Relaxed structures: Fm-3m ScS(100) on Im-3m W(110)

5 cells of ScS(100) on 10 of W(110), with [001] along [1-13]; the film is strained by +3.8% and +0.4% in the plane and −0.4% along its normal. The learned potential PET-MAD placed the film on the substrate, for up to three pairs of terminations. DFT then relaxed up to 6 Å on each side of the interface, with the rest of the substrate held and the rest of the film rigid, and the same atoms of each slab alone.

The interface (25 S, 25 Sc and 60 W atoms), relaxed in r2SCAN+rVV10:
110
Lattice="0.9119 5.1584 0 -13.6782 0 0 0 0 38.4" pbc="T T F"
W -12.765 1.292 7.215
W -10.03 1.292 7.215
W -7.294 1.292 7.215
W -4.559 1.292 7.215
W -1.823 1.292 7.215
W -10.942 3.872 7.215
W -8.206 3.872 7.215
W -5.47 3.872 7.215
W -2.735 3.872 7.215
W 0.001 3.872 7.215
W -10.941 0.001 9.366
W -8.206 0.001 9.366
W -5.47 0.001 9.366
W -2.734 0.001 9.366
W 0.001 0.001 9.366
W -11.853 2.58 9.366
W -9.118 2.58 9.366
W -6.382 2.58 9.366
W -3.646 2.58 9.366
W -0.911 2.58 9.366
W -12.766 1.29 11.594
W -10.031 1.29 11.594
W -7.295 1.29 11.594
W -4.559 1.29 11.594
W -1.824 1.29 11.594
W -10.943 3.869 11.594
W -8.207 3.869 11.594
W -5.471 3.869 11.594
W -2.736 3.869 11.594
W 0 3.869 11.594
W -10.937 0.003 13.828
W -5.472 0 13.836
W -2.736 0.004 13.831
W -11.855 2.579 13.82
W -9.115 2.577 13.83
W -6.385 2.578 13.828
W -3.647 2.581 13.828
W -0.916 2.582 13.829
W -7.296 5.154 13.832
W 0.905 5.155 13.828
W -12.792 1.282 16.034
W -10.918 3.877 16.034
W -10.005 1.281 16.065
W -7.31 1.295 16.075
W -4.569 1.288 16.059
W -1.824 1.294 16.09
W -8.207 3.865 16.091
W -5.463 3.872 16.06
W -2.722 3.865 16.073
W -0.027 3.878 16.065
W -11.855 2.579 18.058
W -3.667 2.543 18.231
W -6.364 2.618 18.234
W -13.658 0.04 18.278
W -8.204 0.002 18.284
W -5.47 0.003 18.253
W -10.053 5.118 18.277
W -1.827 5.156 18.282
W -9.171 2.554 18.399
W -0.863 2.605 18.398
S -3.87 1.071 20.474
S -6.18 4.08 20.482
S -11.406 5.155 20.637
Sc -11.862 2.575 20.691
Sc -1.308 0.467 20.834
Sc -6.733 1.479 20.769
Sc -3.317 3.674 20.768
Sc -8.737 4.689 20.835
S -9.258 2.149 20.872
S -0.788 3.007 20.872
Sc -3.894 1.025 23.16
Sc -6.154 4.127 23.162
S -6.54 1.541 23.331
Sc -9.168 2.066 23.347
S -11.863 2.577 23.332
Sc -0.88 3.088 23.347
S -3.508 3.611 23.33
Sc -11.407 5.156 23.264
S -1.28 0.497 23.378
S -8.769 4.657 23.379
Sc -1.286 0.514 25.919
S -3.93 1.029 25.919
Sc -6.574 1.545 25.919
S -9.219 2.061 25.919
Sc -11.863 2.577 25.919
S -0.83 3.093 25.919
Sc -3.474 3.609 25.919
S -6.119 4.124 25.919
Sc -8.763 4.64 25.919
S -11.408 5.156 25.919
S -1.286 0.508 28.452
Sc -3.927 1.025 28.524
S -6.575 1.54 28.452
Sc -9.216 2.057 28.524
S -11.863 2.572 28.452
Sc -0.826 3.088 28.524
S -3.474 3.603 28.452
Sc -6.115 4.12 28.524
S -8.763 4.635 28.452
Sc -11.404 5.152 28.524
Sc -1.283 0.511 30.907
Sc -6.572 1.542 30.907
Sc -11.861 2.574 30.907
Sc -3.472 3.606 30.907
Sc -8.761 4.637 30.907
S -3.928 1.026 31.188
S -9.217 2.058 31.188
S -0.828 3.089 31.188
S -6.116 4.121 31.188
S -11.405 5.152 31.188

The strained slab of Fm-3m ScS(100) alone (25 S and 25 Sc atoms), relaxed in r2SCAN+rVV10:
50
Lattice="0.9119 5.1584 0 -13.6782 0 0 0 0 24" pbc="T T F"
S -3.926 1.03 6.686
S -9.215 2.062 6.686
S -0.826 3.093 6.686
S -6.115 4.125 6.686
S -11.403 5.157 6.686
Sc -1.282 0.514 7.005
Sc -6.571 1.546 7.005
Sc -11.86 2.578 7.005
Sc -3.47 3.609 7.005
Sc -8.76 4.641 7.005
Sc -3.926 1.03 9.353
Sc -9.213 2.062 9.353
Sc -0.825 3.093 9.354
Sc -6.116 4.125 9.353
Sc -11.404 5.157 9.353
S -1.282 0.514 9.463
S -6.57 1.546 9.463
S -11.859 2.577 9.463
S -3.47 3.609 9.463
S -8.759 4.641 9.463
S -12.315 0.002 12.005
Sc -1.281 0.518 12.005
S -3.926 1.033 12.005
Sc -6.57 1.549 12.005
S -9.215 2.065 12.005
Sc -11.859 2.581 12.005
S -0.825 3.097 12.005
Sc -3.47 3.613 12.005
S -6.114 4.128 12.005
Sc -8.759 4.644 12.005
S -1.281 0.512 14.538
S -6.57 1.544 14.538
S -11.859 2.576 14.538
S -3.47 3.607 14.538
S -8.759 4.639 14.538
Sc -3.922 1.029 14.61
Sc -9.211 2.061 14.61
Sc -0.822 3.093 14.61
Sc -6.111 4.124 14.61
Sc -11.4 5.156 14.61
Sc -1.279 0.515 16.992
Sc -6.568 1.546 16.992
Sc -11.857 2.578 16.992
Sc -3.468 3.61 16.992
Sc -8.757 4.641 16.992
S -3.924 1.03 17.274
S -9.213 2.062 17.274
S -0.823 3.093 17.274
S -6.112 4.125 17.274
S -11.401 5.157 17.274
